Relaxed structures: Fm-3m Pt(111) on Pnma Ni2Si(001)

8 cells of Pt(111) on 3 of Ni2Si(001), with [1-21] along [100]; the film is strained by +1.9% and −0.3% in the plane and −0.9% along its normal. The learned potential PET-MAD placed the film on the substrate, for up to three pairs of terminations. DFT then relaxed up to 6 Å on each side of the interface, with the rest of the substrate held and the rest of the film rigid, and the same atoms of each slab alone.

The interface (Ni48Pt48Si24), relaxed in r2SCAN+rVV10:
120
Lattice="0 4.9128 0 -11.094 0 0 0 0 40.32" pbc="T T F"
Ni -8.32 0.114 7.157
Ni -4.622 0.114 7.157
Ni -0.924 0.114 7.157
Ni -8.321 2.608 7.615
Ni -4.623 2.608 7.615
Ni -0.925 2.608 7.615
Si -10.17 1.34 7.931
Si -6.472 1.34 7.931
Si -2.774 1.34 7.931
Ni -10.169 4.005 8.476
Ni -6.471 4.005 8.476
Ni -2.774 4.005 8.476
Ni -8.321 0.775 9.41
Ni -4.623 0.775 9.41
Ni -0.925 0.775 9.41
Si -8.319 3.423 9.722
Si -4.622 3.423 9.722
Si -0.923 3.423 9.722
Ni -10.169 2.183 10.373
Ni -6.471 2.183 10.373
Ni -2.773 2.183 10.373
Ni -10.171 4.636 10.961
Ni -6.473 4.636 10.961
Ni -2.775 4.636 10.961
Si -8.32 0.968 11.639
Si -4.622 0.968 11.639
Si -0.924 0.968 11.639
Ni -8.321 3.257 12.002
Ni -4.623 3.257 12.002
Ni -0.925 3.257 12.002
Ni -10.169 1.616 12.833
Ni -6.471 1.616 12.833
Ni -2.773 1.616 12.833
Si -10.169 3.886 13.213
Si -6.471 3.886 13.213
Si -2.773 3.886 13.213
Ni -8.32 0.21 13.859
Ni -4.622 0.21 13.859
Ni -0.924 0.21 13.859
Ni -8.32 2.667 14.467
Ni -4.622 2.667 14.467
Ni -0.924 2.667 14.467
Si -10.183 1.424 15.117
Si -6.472 1.419 15.098
Si -2.761 1.424 15.117
Ni -10.194 4.067 15.504
Ni -6.472 4.07 15.481
Ni -2.751 4.066 15.503
Ni -8.329 0.83 16.306
Ni -4.617 0.83 16.307
Ni -0.926 0.824 16.371
Si -8.331 3.48 16.696
Si -4.616 3.48 16.698
Si -0.926 3.483 16.806
Ni -6.474 2.231 17.306
Ni -10.181 2.234 17.357
Ni -2.767 2.235 17.357
Ni -6.475 4.688 17.942
Ni -10.18 4.697 17.98
Ni -2.77 4.697 17.979
Si -8.311 0.986 18.567
Si -4.64 0.986 18.568
Si -0.928 1.071 18.683
Ni -8.298 3.252 18.96
Ni -4.655 3.252 18.965
Ni -0.927 3.328 19.152
Ni -10.079 1.646 19.817
Ni -6.477 1.615 19.751
Ni -2.873 1.648 19.815
Si -6.478 4.045 20.13
Si -9.994 4.076 20.198
Si -2.955 4.081 20.195
Pt -0.933 0.372 21.06
Pt -7.946 2.916 21.669
Pt -5.034 2.912 21.682
Pt -9.259 0.471 22
Pt -6.49 0.486 22.003
Pt -3.717 0.467 21.992
Pt -10.731 2.813 22.018
Pt -2.251 2.812 22.02
Pt -6.492 3.673 24.144
Pt -10.676 1.196 24.221
Pt -2.308 1.195 24.222
Pt -7.881 1.261 24.219
Pt -5.101 1.26 24.217
Pt -9.245 3.675 24.192
Pt -3.738 3.675 24.192
Pt -0.944 3.697 24.22
Pt -7.875 4.528 26.44
Pt -5.111 4.529 26.44
Pt -0.946 2.031 26.462
Pt -9.26 2.07 26.461
Pt -6.493 2.087 26.456
Pt -3.726 2.07 26.461
Pt -10.649 4.501 26.462
Pt -2.337 4.5 26.462
Pt -9.267 0.435 28.68
Pt -6.493 0.435 28.68
Pt -3.719 0.435 28.68
Pt -0.946 0.435 28.68
Pt -10.653 2.891 28.68
Pt -7.88 2.891 28.68
Pt -5.106 2.891 28.68
Pt -2.333 2.891 28.68
Pt -10.652 1.26 30.907
Pt -7.879 1.26 30.907
Pt -5.105 1.26 30.907
Pt -2.332 1.26 30.907
Pt -9.265 3.716 30.907
Pt -6.492 3.716 30.907
Pt -3.718 3.716 30.907
Pt -0.945 3.716 30.907
Pt -9.264 2.08 33.173
Pt -6.49 2.08 33.173
Pt -3.717 2.08 33.173
Pt -0.943 2.08 33.173
Pt -10.651 4.537 33.173
Pt -7.877 4.537 33.173
Pt -5.104 4.537 33.173
Pt -2.33 4.537 33.173

The strained slab of Fm-3m Pt(111) alone (Pt48), relaxed in r2SCAN+rVV10:
48
Lattice="0 4.9128 0 -11.094 0 0 0 0 25.6" pbc="T T F"
Pt -9.271 0.365 7.23
Pt -6.498 0.365 7.229
Pt -3.725 0.365 7.23
Pt -0.951 0.365 7.23
Pt -10.658 2.821 7.23
Pt -7.885 2.821 7.229
Pt -5.111 2.822 7.229
Pt -2.338 2.821 7.23
Pt -10.659 1.207 9.488
Pt -7.885 1.209 9.488
Pt -5.112 1.209 9.488
Pt -2.339 1.207 9.488
Pt -9.272 3.664 9.488
Pt -6.499 3.666 9.487
Pt -3.726 3.664 9.488
Pt -0.952 3.663 9.488
Pt -9.273 2.047 11.704
Pt -6.499 2.049 11.704
Pt -3.726 2.048 11.704
Pt -0.952 2.046 11.704
Pt -10.66 4.503 11.704
Pt -7.886 4.505 11.704
Pt -5.112 4.505 11.704
Pt -2.339 4.503 11.704
Pt -9.273 0.422 13.914
Pt -6.499 0.422 13.914
Pt -3.725 0.422 13.914
Pt -0.952 0.422 13.914
Pt -10.659 2.878 13.914
Pt -7.886 2.878 13.914
Pt -5.112 2.878 13.914
Pt -2.339 2.878 13.914
Pt -10.658 1.247 16.14
Pt -7.885 1.247 16.14
Pt -5.111 1.247 16.14
Pt -2.338 1.247 16.14
Pt -9.271 3.704 16.14
Pt -6.498 3.704 16.14
Pt -3.724 3.704 16.14
Pt -0.951 3.704 16.14
Pt -9.27 2.068 18.406
Pt -6.496 2.068 18.406
Pt -3.723 2.068 18.406
Pt -0.949 2.068 18.406
Pt -10.657 4.524 18.406
Pt -7.883 4.524 18.406
Pt -5.11 4.524 18.406
Pt -2.336 4.524 18.406

The interface (Ni48Pt48Si24), relaxed in r2SCAN+rVV10:
120
Lattice="0 4.9128 0 -11.094 0 0 0 0 40.32" pbc="T T F"
Ni -10.169 1.605 7.208
Ni -6.471 1.605 7.208
Ni -2.773 1.605 7.208
Si -10.169 3.96 7.417
Si -6.471 3.96 7.417
Si -2.773 3.96 7.417
Ni -8.322 0.251 8.147
Ni -4.624 0.251 8.147
Ni -0.926 0.251 8.147
Ni -8.321 2.745 8.51
Ni -4.623 2.745 8.51
Ni -0.925 2.745 8.51
Si -10.168 1.534 9.376
Si -6.47 1.534 9.376
Si -2.772 1.534 9.376
Ni -10.17 4.099 9.717
Ni -6.472 4.099 9.717
Ni -2.774 4.099 9.717
Ni -8.319 0.856 10.549
Ni -4.621 0.856 10.549
Ni -0.923 0.856 10.549
Si -8.319 3.449 10.879
Si -4.621 3.449 10.879
Si -0.923 3.449 10.879
Ni -10.169 2.253 11.601
Ni -6.471 2.253 11.601
Ni -2.773 2.253 11.601
Ni -10.169 4.702 12.163
Ni -6.471 4.702 12.163
Ni -2.773 4.702 12.163
Si -8.32 1.026 12.81
Si -4.622 1.026 12.81
Si -0.924 1.026 12.81
Ni -8.32 3.296 13.19
Ni -4.622 3.296 13.19
Ni -0.924 3.296 13.19
Ni -10.169 1.616 14.027
Ni -6.471 1.616 14.027
Ni -2.773 1.616 14.027
Si -10.169 3.886 14.407
Si -6.471 3.886 14.407
Si -2.773 3.886 14.407
Ni -8.323 0.221 15.063
Ni -4.622 0.215 15.055
Ni -0.921 0.221 15.062
Ni -8.322 2.663 15.639
Ni -4.621 2.654 15.625
Ni -0.92 2.663 15.639
Si -6.475 1.449 16.34
Si -2.766 1.448 16.34
Si -10.167 1.474 16.363
Ni -10.167 4.107 16.693
Ni -6.474 4.093 16.666
Ni -2.766 4.092 16.666
Ni -8.327 0.831 17.591
Ni -4.62 0.843 17.574
Ni -0.912 0.831 17.59
Si -8.324 3.425 17.809
Si -4.62 3.42 17.781
Si -0.915 3.425 17.81
Ni -6.47 2.175 18.596
Ni -2.768 2.176 18.593
Ni -10.167 2.195 18.661
Ni -6.472 4.669 19.072
Ni -2.764 4.67 19.071
Ni -10.166 4.678 19.179
Ni -4.617 3.225 19.929
Si -4.617 0.809 19.958
Si -8.284 0.978 19.959
Si -0.953 0.975 19.959
Ni -8.253 3.265 19.964
Ni -0.984 3.263 19.966
Pt -10.159 2.189 21.462
Pt -6.033 4.456 21.703
Pt -3.187 4.453 21.699
Pt -7.341 2.045 21.945
Pt -8.81 4.626 21.922
Pt -0.407 4.625 21.921
Pt -4.609 1.938 22.006
Pt -1.88 2.04 21.95
Pt -8.794 2.877 24.117
Pt -0.422 2.876 24.117
Pt -4.608 0.345 24.172
Pt -7.364 0.395 24.164
Pt -1.852 0.393 24.165
Pt -10.155 0.467 24.161
Pt -6 2.869 24.178
Pt -3.217 2.868 24.179
Pt -8.768 1.248 26.405
Pt -5.995 1.238 26.41
Pt -3.22 1.237 26.41
Pt -0.447 1.247 26.405
Pt -10.154 3.695 26.382
Pt -7.389 3.7 26.406
Pt -4.608 3.695 26.423
Pt -1.825 3.699 26.406
Pt -10.154 2.071 28.629
Pt -7.38 2.071 28.629
Pt -4.607 2.071 28.629
Pt -1.833 2.071 28.629
Pt -8.767 4.527 28.629
Pt -5.994 4.527 28.629
Pt -3.22 4.527 28.629
Pt -0.447 4.527 28.629
Pt -10.153 0.439 30.856
Pt -7.379 0.439 30.856
Pt -4.606 0.439 30.856
Pt -1.832 0.439 30.856
Pt -8.766 2.896 30.856
Pt -5.992 2.896 30.856
Pt -3.219 2.896 30.856
Pt -0.445 2.896 30.856
Pt -8.764 1.26 33.122
Pt -5.991 1.26 33.122
Pt -3.217 1.26 33.122
Pt -0.444 1.26 33.122
Pt -10.151 3.716 33.122
Pt -7.378 3.716 33.122
Pt -4.604 3.716 33.122
Pt -1.831 3.716 33.122

The interface (Ni48Pt48Si24), relaxed in r2SCAN+rVV10:
120
Lattice="0 4.9128 0 -11.094 0 0 0 0 40.32" pbc="T T F"
Ni -10.171 4.707 7.101
Ni -6.473 4.707 7.101
Ni -2.775 4.707 7.101
Si -8.322 0.964 7.585
Si -4.623 0.964 7.585
Si -0.926 0.964 7.585
Ni -8.323 3.278 7.964
Ni -4.625 3.278 7.964
Ni -0.927 3.278 7.964
Ni -10.171 1.688 8.758
Ni -6.473 1.688 8.758
Ni -2.775 1.688 8.758
Si -10.17 3.917 9.184
Si -6.472 3.917 9.184
Si -2.774 3.917 9.184
Ni -8.323 0.258 9.873
Ni -4.625 0.258 9.873
Ni -0.927 0.258 9.873
Ni -8.322 2.707 10.425
Ni -4.624 2.707 10.425
Ni -0.926 2.707 10.425
Si -10.17 1.476 11.063
Si -6.472 1.476 11.063
Si -2.774 1.476 11.063
Ni -10.171 4.104 11.457
Ni -6.473 4.104 11.457
Ni -2.775 4.104 11.457
Ni -8.32 0.84 12.29
Ni -4.622 0.84 12.29
Ni -0.924 0.84 12.29
Si -8.32 3.483 12.67
Si -4.622 3.483 12.67
Si -0.924 3.483 12.67
Ni -10.169 2.246 13.317
Ni -6.471 2.246 13.317
Ni -2.773 2.246 13.317
Ni -10.169 4.702 13.924
Ni -6.471 4.702 13.924
Ni -2.773 4.702 13.924
Si -8.32 1.026 14.571
Si -4.622 1.026 14.571
Si -0.924 1.026 14.571
Ni -8.32 3.307 14.961
Ni -4.624 3.308 14.962
Ni -0.922 3.308 14.961
Ni -10.172 1.647 15.766
Ni -6.467 1.648 15.763
Ni -2.773 1.643 15.782
Si -10.169 3.897 16.198
Si -6.469 3.896 16.201
Si -2.772 3.901 16.186
Ni -8.319 0.239 16.794
Ni -4.621 0.245 16.826
Ni -0.923 0.244 16.829
Ni -0.924 2.708 17.447
Ni -8.317 2.704 17.453
Ni -4.619 2.709 17.454
Si -10.177 1.375 17.992
Si -6.461 1.369 17.984
Si -2.77 1.402 18.038
Ni -10.128 4.093 18.485
Ni -6.502 4.093 18.488
Ni -2.774 4.121 18.468
Ni -8.319 0.8 19.226
Ni -4.626 0.829 19.344
Ni -0.913 0.829 19.354
Si -4.662 3.526 19.743
Si -0.882 3.521 19.712
Ni -6.509 2.191 20.036
Si -8.31 3.642 20.036
Ni -10.127 2.199 20.051
Ni -2.768 2.28 20.098
Pt -8.276 1.015 21.762
Pt -11.087 0.869 21.941
Pt -5.46 0.889 21.92
Pt -2.721 0.813 22.042
Pt -4.14 3.335 22
Pt -1.314 3.318 21.982
Pt -9.631 3.483 22.08
Pt -6.91 3.496 22.066
Pt -9.653 1.702 24.227
Pt -6.887 1.709 24.218
Pt -4.111 1.703 24.292
Pt -1.337 1.703 24.296
Pt -11.066 4.178 24.289
Pt -8.268 4.212 24.316
Pt -5.479 4.186 24.286
Pt -2.722 4.152 24.301
Pt -9.659 0.092 26.522
Pt -6.879 0.095 26.521
Pt -4.111 0.086 26.541
Pt -1.335 0.085 26.544
Pt -11.032 2.541 26.516
Pt -8.268 2.532 26.505
Pt -5.507 2.542 26.514
Pt -2.724 2.543 26.535
Pt -11.042 0.918 28.747
Pt -8.269 0.918 28.747
Pt -5.495 0.918 28.747
Pt -2.722 0.918 28.747
Pt -9.656 3.375 28.747
Pt -6.882 3.375 28.747
Pt -4.109 3.375 28.747
Pt -1.335 3.375 28.747
Pt -9.655 1.744 30.974
Pt -6.881 1.744 30.974
Pt -4.108 1.744 30.974
Pt -1.334 1.744 30.974
Pt -11.041 4.2 30.974
Pt -8.268 4.2 30.974
Pt -5.494 4.2 30.974
Pt -2.721 4.2 30.974
Pt -9.653 0.108 33.24
Pt -6.88 0.108 33.24
Pt -4.106 0.108 33.24
Pt -1.333 0.108 33.24
Pt -11.04 2.564 33.24
Pt -8.266 2.564 33.24
Pt -5.493 2.564 33.24
Pt -2.719 2.564 33.24
